Relaxed structures from a DFT study of a Si vacancy near the interface of pseudomorphic Si0.75Ge0.25 on Si(001)

They can include metastable forms and reference structures, such as a clean host or a free molecule. Learned potentials proposed many of the starting structures, and made any amorphous part.

A periodic cell (Ge30Si209, charge -1, net moment 1 μB), relaxed in r2SCAN:
239
Lattice="12.174 0 0 0 12.174 0 0 0 32.9198" pbc="T T T"
Si 7.915 0.594 0.701
Si 11.561 1.852 0.698
Si 3.035 3.034 0.723
Si 6.679 4.286 0.702
Ge 10.34 5.479 0.723
Si 1.822 6.683 0.718
Si 5.468 7.923 0.714
Ge 9.125 9.13 0.726
Ge 0.627 10.302 0.699
Si 4.266 11.563 0.726
Ge 0.006 0.02 2.089
Si 3.656 1.215 2.09
Ge 7.309 2.441 2.093
Si 10.971 3.636 2.107
Si 2.405 4.856 2.076
Si 6.106 6.111 2.067
Si 9.751 7.307 2.14
Si 1.223 8.475 2.125
Si 4.853 9.732 2.097
Si 8.473 10.97 2.101
Si 1.851 0.607 3.468
Si 5.467 1.797 3.471
Si 9.17 3.031 3.479
Si 0.599 4.275 3.47
Ge 4.251 5.502 3.453
Si 7.91 6.704 3.457
Si 11.578 7.892 3.508
Si 3.034 9.132 3.479
Si 6.667 10.342 3.471
Ge 10.307 11.566 3.51
Si 7.288 8.508 4.816
Si 2.462 10.977 4.826
Si 6.087 12.166 4.84
Si 9.718 1.247 4.897
Ge 1.208 2.43 4.873
Ge 4.865 3.632 4.883
Ge 8.524 4.862 4.867
Si 0.008 6.068 4.886
Si 3.615 7.323 4.865
Si 10.964 9.714 4.86
Si 7.87 0.69 6.218
Ge 9.112 9.103 6.237
Ge 0.628 10.367 6.24
Si 4.241 11.654 6.201
Si 11.534 1.823 6.277
Si 3.046 2.985 6.287
Si 6.715 4.194 6.284
Si 10.369 5.459 6.269
Si 1.842 6.653 6.257
Ge 5.479 7.88 6.251
Si 2.453 4.81 7.632
Si 6.08 6.003 7.636
Si 9.706 7.257 7.632
Si 1.224 8.485 7.594
Ge 4.883 9.832 7.603
Ge 8.516 11.039 7.621
Si 0.046 0.044 7.659
Si 3.885 1.287 7.661
Si 7.076 2.348 7.678
Si 10.914 3.632 7.656
Si 1.96 0.634 8.935
Si 9.002 3.024 8.946
Si 0.61 4.229 8.998
Si 4.345 5.174 9.011
Si 7.864 6.72 8.987
Ge 11.556 7.914 9.006
Ge 3.047 9.075 9.008
Si 6.62 10.647 9.021
Si 10.382 11.613 9.019
Ge 5.963 0.547 10.347
Si 1.287 2.412 10.347
Si 8.454 4.866 10.341
Ge 7.258 8.666 10.346
Si 9.704 1.255 10.358
Si 5 3.24 10.416
Si 0.03 6.056 10.373
Ge 3.712 7.119 10.381
Si 10.95 9.782 10.397
Si 2.413 10.97 10.356
Ge 11.593 1.797 11.717
Ge 10.31 5.502 11.713
Si 0.621 10.349 11.744
Ge 4.24 11.631 11.741
Si 7.918 0.682 11.781
Si 3.071 3.007 11.768
Si 6.689 4.219 11.76
Si 1.826 6.646 11.773
Si 5.501 7.876 11.768
Si 9.12 9.19 11.757
Si 2.466 4.846 13.136
Si 6.099 6.061 13.135
Si 9.687 7.345 13.107
Si 1.251 8.52 13.091
Ge 4.88 9.728 13.147
Si 8.505 10.997 13.128
Si 0.003 12.136 13.146
Si 3.576 1.216 13.191
Si 7.365 2.474 13.175
Ge 10.965 3.658 13.16
Si 1.796 0.566 14.543
Ge 5.477 1.832 14.521
Si 0.656 4.255 14.507
Si 4.271 5.483 14.513
Si 7.91 6.7 14.509
Ge 11.554 7.949 14.473
Si 3.02 9.118 14.526
Si 6.725 10.359 14.533
Si 10.339 11.564 14.495
Si 9.128 3.086 14.567
Ge 9.731 1.218 15.916
Ge 1.218 2.423 15.924
Si 4.875 3.684 15.913
Si 8.525 4.904 15.912
Ge 0.02 6.079 15.903
Si 3.659 7.304 15.886
Si 7.312 8.524 15.885
Si 10.942 9.771 15.897
Si 2.422 10.933 15.902
Si 6.082 12.153 15.914
Si 7.881 0.594 17.295
Si 11.557 1.83 17.325
Si 3.075 3.058 17.291
Si 6.701 4.279 17.27
Si 10.337 5.479 17.291
Si 1.862 6.708 17.287
Si 5.484 7.921 17.251
Si 9.131 9.13 17.261
Si 0.596 10.351 17.269
Si 4.249 11.554 17.263
Si 3.661 1.214 18.634
Si 7.298 2.442 18.635
Si 2.442 4.875 18.648
Si 6.087 6.101 18.632
Si 9.743 7.314 18.639
Si 1.218 8.529 18.636
Si 4.868 9.736 18.63
Si 8.517 10.946 18.641
Si 10.945 3.66 18.66
Si 0.002 12.168 18.653
Si 1.833 0.611 20.002
Si 5.479 1.827 20.002
Si 9.119 3.044 20.009
Si 0.609 4.269 20.005
Si 4.267 5.486 20.005
Si 7.913 6.704 19.998
Si 11.569 7.916 20.001
Si 3.044 9.136 19.999
Si 6.691 10.342 20
Si 10.344 11.56 20.004
Si 6.09 0 21.362
Si 9.736 1.215 21.364
Si 1.218 2.438 21.362
Si 4.869 3.655 21.363
Si 8.515 4.875 21.364
Si 0 6.091 21.367
Si 3.651 7.31 21.365
Si 7.301 8.522 21.367
Si 10.957 9.738 21.367
Si 2.44 10.96 21.365
Si 7.913 0.606 22.727
Si 11.564 1.827 22.723
Si 3.042 3.048 22.724
Si 6.693 4.262 22.728
Si 10.345 5.479 22.724
Si 1.826 6.7 22.727
Si 5.476 7.915 22.728
Si 9.13 9.13 22.728
Si 0.61 10.351 22.725
Si 4.264 11.569 22.726
Si -0.001 0.003 24.088
Si 3.651 1.221 24.086
Si 7.304 2.434 24.087
Si 10.954 3.653 24.086
Si 2.432 4.872 24.087
Si 6.084 6.087 24.09
Si 9.737 7.303 24.089
Si 1.216 8.526 24.089
Si 4.87 9.742 24.089
Si 8.522 10.956 24.091
Si 1.825 0.613 25.449
Si 5.477 1.826 25.449
Si 9.129 3.041 25.449
Si 0.606 4.263 25.449
Si 4.258 5.478 25.45
Si 3.043 9.134 25.449
Si 7.912 6.693 25.45
Si 11.563 7.914 25.45
Si 6.695 10.347 25.452
Si 10.348 11.567 25.452
Si 6.084 0 26.812
Si 9.738 1.218 26.816
Si 1.216 2.438 26.813
Si 4.867 3.651 26.81
Si 8.517 4.865 26.812
Si 12.171 6.087 26.813
Si 3.65 7.306 26.808
Si 7.305 8.52 26.811
Si 10.956 9.74 26.813
Si 2.435 10.961 26.811
Si 7.908 0.609 28.175
Si 11.565 1.829 28.177
Si 3.044 3.045 28.175
Si 6.69 4.257 28.175
Si 10.343 5.473 28.172
Si 1.826 6.698 28.171
Si 5.477 7.91 28.168
Si 9.129 9.132 28.174
Si 0.61 10.35 28.172
Si 4.259 11.567 28.176
Si 0.004 0.001 29.534
Si 3.651 1.22 29.541
Si 7.296 2.431 29.54
Si 10.953 3.652 29.543
Si 2.434 4.873 29.534
Si 6.076 6.084 29.533
Si 9.731 7.3 29.53
Si 1.22 8.524 29.533
Si 4.872 9.734 29.529
Si 8.52 10.959 29.538
Si 1.827 0.608 30.902
Si 5.473 1.826 30.912
Si 9.121 3.039 30.901
Si 0.612 4.264 30.898
Si 4.253 5.479 30.906
Si 7.9 6.696 30.889
Si 11.562 7.907 30.881
Si 3.053 9.124 30.895
Si 6.692 10.348 30.897
Si 10.351 11.572 30.893
Si 8.492 4.868 32.247
Si 10.953 9.731 32.228
Si 2.471 10.956 32.249
Si 9.739 1.216 32.267
Si 1.219 2.437 32.262
Si 4.855 3.654 32.275
Si 0.015 6.097 32.252
Si 3.646 7.303 32.276
Si 7.277 8.514 32.252
Si 6.085 12.168 32.27

A periodic cell (Ge30Si209), relaxed in r2SCAN:
239
Lattice="12.174 0 0 0 12.174 0 0 0 32.9198" pbc="T T T"
Si 7.917 0.591 0.691
Si 11.561 1.852 0.696
Si 3.033 3.036 0.714
Si 6.681 4.286 0.692
Ge 10.343 5.477 0.722
Si 1.817 6.691 0.71
Si 5.468 7.923 0.695
Ge 9.129 9.122 0.716
Ge 0.625 10.302 0.699
Si 4.265 11.562 0.717
Si 6.109 6.116 2.05
Ge 0.001 0.02 2.089
Si 3.653 1.216 2.078
Ge 7.312 2.439 2.081
Si 10.975 3.634 2.108
Si 2.396 4.861 2.06
Si 9.752 7.303 2.141
Si 1.222 8.478 2.126
Si 4.85 9.725 2.08
Si 8.481 10.963 2.084
Ge 4.24 5.53 3.416
Si 6.676 10.318 3.438
Si 1.853 0.61 3.463
Si 5.467 1.797 3.453
Si 9.168 3.025 3.475
Si 0.604 4.279 3.473
Si 7.905 6.7 3.453
Si 11.578 7.891 3.51
Si 3.039 9.136 3.475
Ge 10.301 11.56 3.51
Ge 4.851 3.659 4.824
Si 7.292 8.505 4.812
Si 2.465 10.984 4.822
Si 6.101 12.142 4.788
Si 9.721 1.248 4.899
Ge 1.207 2.426 4.873
Ge 8.524 4.856 4.862
Si 0.002 6.065 4.89
Si 3.611 7.327 4.862
Si 10.97 9.716 4.863
Si 7.855 0.65 6.197
Ge 5.478 7.881 6.243
Ge 9.118 9.098 6.235
Ge 0.641 10.371 6.243
Si 4.286 11.628 6.173
Si 11.534 1.822 6.287
Si 3.061 3.029 6.261
Si 6.671 4.222 6.25
Si 10.356 5.454 6.274
Si 1.836 6.657 6.256
Si 4 1.324 7.567
Si 6.946 2.316 7.583
Si 2.423 4.814 7.638
Si 6.059 6.01 7.64
Si 9.702 7.254 7.636
Si 1.229 8.489 7.597
Ge 4.907 9.827 7.61
Ge 8.546 11.034 7.627
Si 0.117 0.065 7.659
Si 10.842 3.609 7.657
Si 2.066 0.672 8.952
Si 8.89 2.985 8.962
Si 0.563 4.218 8.999
Si 4.317 5.196 9.022
Si 7.855 6.713 8.987
Ge 11.556 7.915 9.006
Ge 3.056 9.084 9.007
Si 6.649 10.628 9.036
Si 10.428 11.624 9.02
Si 1.296 2.423 10.348
Si 8.431 4.86 10.346
Ge 5.972 0.48 10.394
Si 9.689 1.242 10.358
Si 4.989 3.298 10.45
Si 0.021 6.055 10.374
Ge 3.706 7.137 10.394
Ge 7.265 8.65 10.359
Si 10.96 9.783 10.399
Si 2.436 10.977 10.359
Ge 11.59 1.798 11.711
Ge 10.303 5.494 11.711
Si 0.629 10.358 11.742
Si 7.923 0.666 11.805
Si 3.065 3.02 11.787
Si 6.686 4.235 11.79
Si 1.819 6.648 11.777
Si 5.502 7.877 11.78
Si 9.128 9.189 11.762
Ge 4.237 11.613 11.78
Si 9.687 7.341 13.108
Si 1.252 8.525 13.092
Si 8.508 10.983 13.147
Si 0.001 12.138 13.145
Si 3.578 1.223 13.202
Si 7.362 2.472 13.184
Ge 10.968 3.658 13.161
Si 2.465 4.859 13.152
Si 6.096 6.072 13.161
Ge 4.886 9.715 13.176
Si 1.792 0.57 14.546
Ge 5.477 1.833 14.534
Si 0.654 4.257 14.515
Si 4.268 5.487 14.531
Si 7.915 6.704 14.521
Ge 11.555 7.949 14.473
Si 3.016 9.114 14.538
Si 10.344 11.563 14.504
Si 9.131 3.084 14.569
Si 6.729 10.355 14.553
Ge 9.732 1.218 15.921
Ge 1.217 2.425 15.93
Si 4.875 3.686 15.924
Si 8.527 4.902 15.916
Ge 0.019 6.083 15.909
Si 3.657 7.306 15.902
Si 7.316 8.521 15.902
Si 10.944 9.768 15.902
Si 2.419 10.936 15.906
Si 6.082 12.152 15.925
Si 7.882 0.595 17.302
Si 11.557 1.83 17.33
Si 3.075 3.058 17.298
Si 6.704 4.279 17.276
Si 10.338 5.479 17.296
Si 1.86 6.708 17.297
Si 5.484 7.921 17.262
Si 9.134 9.131 17.27
Si 0.596 10.351 17.274
Si 4.247 11.555 17.269
Si 3.66 1.214 18.64
Si 7.299 2.443 18.641
Si 6.088 6.1 18.639
Si 9.744 7.314 18.645
Si 1.218 8.53 18.643
Si 4.867 9.738 18.636
Si 8.518 10.948 18.648
Si 10.946 3.661 18.664
Si 2.442 4.875 18.654
Si 0.002 12.168 18.657
Si 1.832 0.611 20.005
Si 5.479 1.827 20.006
Si 9.121 3.045 20.013
Si 0.609 4.268 20.01
Si 4.268 5.485 20.009
Si 7.913 6.704 20.003
Si 11.569 7.916 20.007
Si 3.044 9.136 20.004
Si 6.691 10.343 20.005
Si 10.345 11.561 20.009
Si 6.09 0 21.365
Si 9.736 1.216 21.368
Si 1.217 2.437 21.365
Si 4.87 3.654 21.367
Si 8.516 4.875 21.367
Si 0.001 6.091 21.371
Si 3.651 7.309 21.368
Si 7.301 8.523 21.37
Si 10.956 9.739 21.371
Si 2.44 10.96 21.369
Si 7.913 0.606 22.729
Si 11.564 1.827 22.725
Si 3.042 3.047 22.726
Si 6.694 4.262 22.73
Si 10.345 5.479 22.727
Si 1.826 6.7 22.73
Si 5.476 7.914 22.73
Si 9.129 9.13 22.73
Si 0.61 10.351 22.727
Si 4.264 11.569 22.728
Si -0.001 0.002 24.089
Si 3.652 1.22 24.087
Si 7.304 2.434 24.088
Si 10.955 3.653 24.087
Si 2.433 4.871 24.089
Si 6.084 6.087 24.09
Si 9.737 7.303 24.09
Si 1.217 8.525 24.09
Si 4.87 9.742 24.089
Si 8.522 10.956 24.092
Si 1.825 0.612 25.448
Si 5.477 1.826 25.449
Si 9.129 3.042 25.449
Si 0.607 4.262 25.449
Si 4.259 5.478 25.45
Si 11.563 7.914 25.45
Si 3.043 9.134 25.449
Si 7.912 6.693 25.45
Si 6.695 10.348 25.451
Si 10.348 11.567 25.452
Si 6.084 0 26.811
Si 9.738 1.219 26.814
Si 1.216 2.437 26.811
Si 4.867 3.651 26.81
Si 8.517 4.865 26.811
Si 12.171 6.087 26.811
Si 3.65 7.305 26.807
Si 7.304 8.52 26.81
Si 10.956 9.74 26.811
Si 2.435 10.96 26.809
Si 7.909 0.61 28.172
Si 11.566 1.829 28.175
Si 3.043 3.043 28.172
Si 6.69 4.257 28.173
Si 10.343 5.473 28.169
Si 1.826 6.697 28.168
Si 5.477 7.909 28.166
Si 9.129 9.133 28.171
Si 0.61 10.349 28.168
Si 4.258 11.566 28.174
Si 0.004 0 29.531
Si 3.651 1.219 29.538
Si 7.296 2.432 29.537
Si 10.954 3.653 29.54
Si 2.433 4.871 29.529
Si 6.076 6.083 29.53
Si 9.731 7.3 29.524
Si 1.22 8.524 29.528
Si 4.872 9.734 29.526
Si 8.521 10.96 29.533
Si 1.826 0.607 30.898
Si 5.473 1.826 30.907
Si 9.123 3.04 30.896
Si 0.612 4.264 30.895
Si 4.252 5.477 30.899
Si 7.902 6.695 30.884
Si 11.562 7.906 30.874
Si 3.051 9.124 30.89
Si 6.693 10.349 30.89
Si 10.352 11.57 30.89
Si 8.496 4.867 32.243
Si 0.012 6.1 32.246
Si 7.279 8.515 32.242
Si 10.955 9.729 32.222
Si 2.468 10.956 32.245
Si 9.741 1.216 32.261
Si 1.217 2.437 32.257
Si 4.854 3.654 32.268
Si 3.643 7.301 32.266
Si 6.085 12.168 32.263

A periodic cell (Ge30Si209, charge +1, net moment 1 μB), relaxed in r2SCAN:
239
Lattice="12.174 0 0 0 12.174 0 0 0 32.9198" pbc="T T T"
Si 7.918 0.592 0.693
Si 11.564 1.852 0.696
Si 3.036 3.034 0.715
Si 6.681 4.285 0.694
Ge 10.345 5.476 0.721
Si 1.826 6.686 0.714
Si 5.471 7.922 0.707
Ge 9.127 9.126 0.72
Ge 0.631 10.302 0.695
Si 4.27 11.561 0.718
Ge 0.008 0.02 2.086
Si 3.659 1.214 2.079
Ge 7.311 2.439 2.082
Si 10.974 3.632 2.109
Si 2.405 4.854 2.067
Si 6.108 6.11 2.059
Si 9.754 7.302 2.136
Si 1.226 8.479 2.121
Si 4.856 9.731 2.088
Si 8.478 10.968 2.091
Ge 4.247 5.509 3.438
Si 1.864 0.605 3.467
Si 5.47 1.795 3.459
Si 9.165 3.026 3.477
Si 0.606 4.277 3.472
Si 7.907 6.705 3.451
Si 11.581 7.891 3.499
Si 3.044 9.129 3.474
Si 6.675 10.333 3.459
Ge 10.31 11.559 3.506
Si 7.294 8.509 4.812
Si 2.456 10.972 4.822
Si 6.095 12.162 4.819
Si 9.731 1.248 4.892
Ge 1.208 2.42 4.869
Ge 4.866 3.635 4.858
Ge 8.535 4.864 4.86
Si 0.006 6.07 4.88
Si 3.612 7.32 4.861
Si 10.97 9.711 4.851
Si 7.88 0.638 6.215
Si 1.833 6.663 6.25
Ge 5.481 7.875 6.235
Ge 9.126 9.089 6.229
Ge 0.633 10.36 6.24
Si 4.278 11.603 6.193
Si 11.539 1.823 6.286
Si 3.055 3.035 6.287
Si 6.688 4.236 6.271
Si 10.368 5.463 6.269
Si 0.044 0.035 7.646
Si 3.729 1.221 7.583
Si 7.215 2.396 7.6
Si 10.915 3.638 7.646
Si 2.432 4.838 7.642
Si 6.073 6.028 7.646
Si 9.712 7.256 7.635
Si 1.22 8.484 7.597
Ge 4.895 9.799 7.616
Ge 8.54 11.008 7.628
Si 1.924 0.623 8.997
Si 9.033 3.034 8.997
Si 0.595 4.237 9.009
Si 4.318 5.24 9.011
Si 7.873 6.717 8.987
Ge 11.555 7.915 9.012
Ge 3.038 9.081 9.01
Si 6.646 10.587 9.023
Si 10.395 11.605 9.031
Ge 5.967 0.461 10.305
Si 9.713 1.24 10.37
Si 1.268 2.431 10.364
Si 4.968 3.356 10.41
Si 8.458 4.883 10.357
Si 0.025 6.064 10.383
Ge 3.697 7.154 10.403
Ge 7.272 8.636 10.366
Si 10.953 9.775 10.407
Si 2.406 10.951 10.378
Ge 11.588 1.8 11.743
Ge 10.314 5.51 11.731
Ge 4.232 11.628 11.745
Si 7.908 0.683 11.767
Si 3.065 3.016 11.769
Si 6.692 4.236 11.765
Si 1.817 6.652 11.785
Si 5.501 7.88 11.778
Si 9.125 9.189 11.769
Si 0.612 10.344 11.764
Si 2.464 4.856 13.145
Si 6.092 6.069 13.15
Si 9.689 7.349 13.123
Si 1.245 8.52 13.108
Si 8.496 10.998 13.127
Si 3.586 1.227 13.188
Si 7.346 2.472 13.166
Ge 10.96 3.664 13.174
Ge 4.887 9.73 13.159
Si 0.003 12.136 13.158
Si 1.801 0.57 14.542
Ge 5.475 1.835 14.53
Si 0.656 4.255 14.516
Si 4.268 5.484 14.523
Si 7.909 6.702 14.518
Ge 11.552 7.95 14.491
Si 3.018 9.123 14.531
Si 6.726 10.365 14.543
Si 10.332 11.571 14.498
Si 9.117 3.083 14.564
Ge 9.725 1.221 15.92
Ge 1.22 2.425 15.928
Si 4.874 3.687 15.922
Si 8.518 4.901 15.914
Ge 0.019 6.08 15.914
Si 3.66 7.31 15.892
Si 7.31 8.525 15.893
Si 10.935 9.777 15.902
Si 2.423 10.939 15.907
Si 6.081 12.156 15.923
Si 7.879 0.597 17.303
Si 11.556 1.831 17.326
Si 3.075 3.059 17.298
Si 6.7 4.28 17.278
Si 10.334 5.475 17.293
Si 1.862 6.713 17.292
Si 5.483 7.924 17.258
Si 9.128 9.132 17.267
Si 0.593 10.358 17.27
Si 4.248 11.558 17.27
Si 3.659 1.217 18.64
Si 7.297 2.445 18.642
Si 6.086 6.103 18.637
Si 9.74 7.314 18.64
Si 1.215 8.534 18.638
Si 4.866 9.739 18.635
Si 8.514 10.948 18.647
Si 10.945 3.661 18.662
Si 2.443 4.879 18.652
Si 0 12.172 18.655
Si 1.831 0.613 20.005
Si 5.479 1.829 20.008
Si 9.12 3.045 20.013
Si 0.609 4.271 20.007
Si 4.267 5.488 20.009
Si 7.912 6.705 20.002
Si 11.567 7.917 20.002
Si 3.041 9.138 20.002
Si 6.689 10.344 20.006
Si 10.343 11.561 20.007
Si 6.089 0.001 21.366
Si 9.735 1.216 21.368
Si 1.217 2.44 21.364
Si 4.869 3.657 21.367
Si 8.515 4.876 21.366
Si -0.001 6.094 21.369
Si 3.649 7.312 21.367
Si 7.301 8.524 21.37
Si 10.955 9.739 21.368
Si 2.438 10.963 21.367
Si 7.913 0.607 22.73
Si 11.564 1.828 22.724
Si 3.042 3.049 22.726
Si 6.694 4.264 22.73
Si 10.345 5.481 22.726
Si 1.825 6.701 22.729
Si 5.475 7.916 22.73
Si 9.129 9.131 22.73
Si 0.609 10.352 22.726
Si 4.263 11.57 22.728
Si -0.001 0.004 24.088
Si 3.651 1.222 24.087
Si 7.304 2.435 24.088
Si 10.954 3.654 24.087
Si 2.432 4.873 24.088
Si 6.084 6.089 24.09
Si 9.737 7.305 24.09
Si 1.216 8.527 24.09
Si 4.87 9.743 24.09
Si 8.522 10.957 24.093
Si 1.825 0.613 25.448
Si 5.478 1.827 25.448
Si 9.13 3.042 25.449
Si 0.607 4.263 25.449
Si 4.259 5.479 25.45
Si 7.913 6.694 25.45
Si 11.564 7.915 25.45
Si 3.043 9.135 25.449
Si 6.695 10.348 25.452
Si 10.349 11.568 25.452
Si 6.085 0.001 26.811
Si 9.739 1.22 26.815
Si 1.216 2.438 26.811
Si 4.868 3.652 26.809
Si 8.518 4.866 26.811
Si 12.172 6.088 26.811
Si 3.651 7.306 26.807
Si 7.305 8.521 26.81
Si 10.957 9.741 26.811
Si 2.435 10.961 26.809
Si 7.91 0.609 28.172
Si 11.567 1.829 28.175
Si 3.045 3.044 28.172
Si 6.692 4.257 28.173
Si 10.345 5.474 28.171
Si 1.827 6.698 28.169
Si 5.479 7.91 28.166
Si 9.13 9.132 28.172
Si 0.611 10.349 28.169
Si 4.26 11.567 28.174
Si 0.005 0.001 29.531
Si 3.652 1.22 29.537
Si 7.298 2.432 29.537
Si 10.956 3.654 29.541
Si 2.436 4.872 29.53
Si 6.079 6.084 29.531
Si 9.733 7.301 29.527
Si 1.222 8.524 29.53
Si 4.873 9.734 29.526
Si 8.521 10.959 29.534
Si 1.828 0.608 30.898
Si 5.474 1.826 30.907
Si 9.125 3.039 30.896
Si 0.615 4.264 30.895
Si 4.255 5.479 30.901
Si 7.904 6.695 30.887
Si 11.565 7.906 30.879
Si 3.054 9.123 30.891
Si 6.694 10.348 30.892
Si 10.353 11.57 30.89
Si 8.496 4.866 32.243
Si 0.018 6.098 32.249
Si 7.278 8.513 32.246
Si 10.954 9.731 32.225
Si 2.473 10.957 32.243
Si 9.742 1.216 32.262
Si 1.22 2.437 32.258
Si 4.857 3.654 32.268
Si 3.648 7.302 32.27
Si 6.087 12.168 32.263

A periodic cell (Ge30Si209, charge +2), relaxed in r2SCAN:
239
Lattice="12.174 0 0 0 12.174 0 0 0 32.9198" pbc="T T T"
Si 7.915 0.587 0.692
Si 11.56 1.849 0.7
Si 3.035 3.028 0.715
Si 6.679 4.28 0.694
Ge 10.344 5.467 0.724
Si 1.828 6.68 0.717
Si 5.468 7.917 0.711
Ge 9.12 9.118 0.727
Ge 0.627 10.3 0.699
Si 4.267 11.556 0.718
Ge 0.004 0.02 2.092
Si 3.658 1.209 2.079
Ge 7.306 2.434 2.082
Si 10.97 3.624 2.117
Si 2.404 4.845 2.069
Si 6.104 6.1 2.062
Si 9.746 7.29 2.141
Si 1.225 8.476 2.119
Si 4.854 9.729 2.09
Si 8.472 10.966 2.093
Ge 4.245 5.497 3.443
Si 1.866 0.601 3.471
Si 5.468 1.789 3.462
Si 9.154 3.018 3.485
Si 0.606 4.27 3.477
Si 7.898 6.69 3.461
Si 11.579 7.885 3.49
Si 3.044 9.125 3.474
Si 6.672 10.334 3.462
Ge 10.302 11.556 3.511
Si 7.293 8.506 4.806
Si 10.971 9.703 4.842
Si 2.453 10.966 4.827
Si 6.089 12.163 4.828
Si 9.724 1.246 4.903
Ge 1.211 2.413 4.877
Ge 4.864 3.62 4.869
Ge 8.527 4.847 4.881
Si 0.001 6.067 4.872
Si 3.607 7.311 4.855
Si 7.87 0.619 6.237
Si 1.822 6.667 6.242
Ge 5.479 7.87 6.217
Ge 9.134 9.073 6.215
Ge 0.627 10.355 6.235
Si 4.277 11.595 6.204
Si 11.537 1.82 6.288
Si 3.058 3.035 6.308
Si 6.667 4.217 6.306
Si 10.369 5.459 6.268
Si 0.024 0.023 7.639
Si 3.666 1.19 7.598
Si 7.284 2.396 7.641
Si 10.935 3.643 7.641
Si 2.421 4.852 7.638
Si 6.076 6.043 7.644
Si 9.719 7.252 7.632
Si 1.213 8.485 7.594
Ge 4.892 9.778 7.609
Ge 8.552 10.978 7.621
Si 1.879 0.617 9.008
Si 9.082 3.042 9.021
Si 0.598 4.248 9.014
Si 4.292 5.324 8.995
Si 7.886 6.704 8.983
Ge 11.556 7.915 9.011
Ge 3.026 9.1 9.002
Si 6.671 10.51 9.002
Si 10.391 11.595 9.032
Ge 6.018 0.367 10.229
Si 9.735 1.233 10.375
Si 1.258 2.44 10.364
Si 4.926 3.513 10.409
Si 8.477 4.887 10.364
Si 0.025 6.072 10.386
Ge 3.68 7.204 10.415
Ge 7.292 8.599 10.373
Si 10.957 9.772 10.408
Si 2.393 10.957 10.378
Si 7.91 0.689 11.741
Ge 10.323 5.519 11.741
Ge 4.239 11.646 11.708
Ge 11.595 1.805 11.757
Si 3.058 3.027 11.757
Si 6.702 4.252 11.759
Si 1.813 6.661 11.789
Si 5.504 7.888 11.778
Si 9.134 9.189 11.771
Si 0.61 10.344 11.771
Si 7.336 2.472 13.149
Si 2.463 4.868 13.146
Si 9.695 7.355 13.132
Si 1.243 8.526 13.117
Ge 4.896 9.748 13.145
Si 8.496 11.004 13.116
Si 3.604 1.24 13.168
Ge 10.959 3.669 13.179
Si 6.092 6.08 13.154
Si 0.009 12.139 13.161
Si 1.817 0.575 14.53
Ge 5.479 1.841 14.528
Si 0.657 4.258 14.517
Si 4.27 5.486 14.522
Si 7.913 6.708 14.519
Ge 11.555 7.954 14.501
Si 3.025 9.135 14.523
Si 6.731 10.377 14.537
Si 10.333 11.579 14.494
Si 9.11 3.083 14.554
Ge 9.723 1.227 15.915
Ge 1.228 2.426 15.922
Si 4.876 3.691 15.923
Si 8.517 4.902 15.91
Ge 0.023 6.084 15.918
Si 3.667 7.319 15.886
Si 7.31 8.533 15.89
Si 10.933 9.785 15.902
Si 2.43 10.948 15.902
Si 6.083 12.163 15.922
Si 7.88 0.602 17.302
Si 11.559 1.834 17.318
Si 3.078 3.063 17.297
Si 6.701 4.284 17.278
Si 10.333 5.476 17.291
Si 1.868 6.72 17.289
Si 5.486 7.929 17.257
Si 9.129 9.138 17.266
Si 0.597 10.366 17.265
Si 4.252 11.562 17.27
Si 3.662 1.221 18.641
Si 7.299 2.448 18.643
Si 6.088 6.107 18.637
Si 9.74 7.316 18.637
Si 1.216 8.541 18.634
Si 4.867 9.744 18.636
Si 8.514 10.952 18.647
Si 0 0.003 18.652
Si 10.948 3.662 18.659
Si 2.446 4.885 18.65
Si 1.832 0.617 20.003
Si 5.481 1.832 20.009
Si 9.123 3.046 20.012
Si 0.612 4.275 20.004
Si 4.27 5.491 20.009
Si 7.914 6.708 20.002
Si 11.568 7.92 19.998
Si 3.042 9.141 20.001
Si 6.69 10.347 20.007
Si 10.345 11.563 20.005
Si 6.089 0.004 21.367
Si 9.736 1.218 21.367
Si 1.218 2.444 21.363
Si 4.87 3.659 21.368
Si 8.517 4.878 21.365
Si -0.001 6.096 21.366
Si 3.649 7.315 21.366
Si 7.301 8.526 21.371
Si 10.955 9.741 21.367
Si 2.438 10.966 21.367
Si 7.914 0.608 22.73
Si 11.566 1.829 22.723
Si 3.043 3.05 22.726
Si 6.696 4.264 22.73
Si 10.347 5.482 22.725
Si 1.826 6.702 22.728
Si 5.476 7.917 22.73
Si 9.13 9.133 22.73
Si 0.61 10.352 22.725
Si 4.263 11.57 22.729
Si -0.001 0.005 24.087
Si 3.651 1.223 24.088
Si 7.304 2.436 24.089
Si 10.954 3.655 24.086
Si 2.432 4.874 24.089
Si 6.083 6.089 24.09
Si 9.737 7.305 24.089
Si 1.216 8.527 24.089
Si 4.869 9.744 24.09
Si 8.522 10.958 24.093
Si 1.825 0.612 25.449
Si 5.478 1.826 25.449
Si 9.131 3.042 25.449
Si 0.607 4.262 25.449
Si 4.259 5.478 25.45
Si 7.913 6.694 25.45
Si 11.564 7.914 25.45
Si 3.043 9.133 25.449
Si 6.696 10.347 25.452
Si 10.349 11.568 25.452
Si 6.083 -0.001 26.812
Si 9.738 1.219 26.816
Si 1.215 2.437 26.812
Si 4.867 3.651 26.81
Si 8.518 4.866 26.811
Si 12.171 6.087 26.812
Si 3.65 7.305 26.808
Si 7.305 8.52 26.811
Si 10.956 9.74 26.812
Si 2.433 10.96 26.81
Si 7.909 0.606 28.173
Si 11.566 1.826 28.177
Si 3.044 3.042 28.172
Si 6.692 4.255 28.173
Si 10.345 5.472 28.171
Si 1.826 6.695 28.17
Si 5.478 7.908 28.167
Si 9.13 9.13 28.173
Si 0.61 10.346 28.17
Si 4.258 11.564 28.174
Si 3.65 1.218 29.537
Si 7.297 2.429 29.537
Si 10.955 3.652 29.541
Si 2.435 4.87 29.531
Si 6.078 6.081 29.531
Si 9.732 7.299 29.529
Si 1.22 8.521 29.532
Si 4.87 9.732 29.526
Si 8.518 10.956 29.535
Si 0.002 12.17 29.534
Si 1.825 0.604 30.898
Si 5.473 1.822 30.906
Si 9.124 3.034 30.896
Si 0.615 4.26 30.896
Si 4.255 5.475 30.901
Si 7.904 6.691 30.889
Si 11.564 7.902 30.883
Si 3.052 9.12 30.893
Si 6.691 10.343 30.892
Si 10.349 11.565 30.892
Si 8.495 4.86 32.244
Si 7.273 8.508 32.248
Si 10.948 9.725 32.231
Si 2.47 10.955 32.245
Si 9.739 1.212 32.263
Si 1.218 2.433 32.26
Si 4.855 3.649 32.267
Si 0.018 6.093 32.254
Si 3.648 7.298 32.271
Si 6.084 12.164 32.262
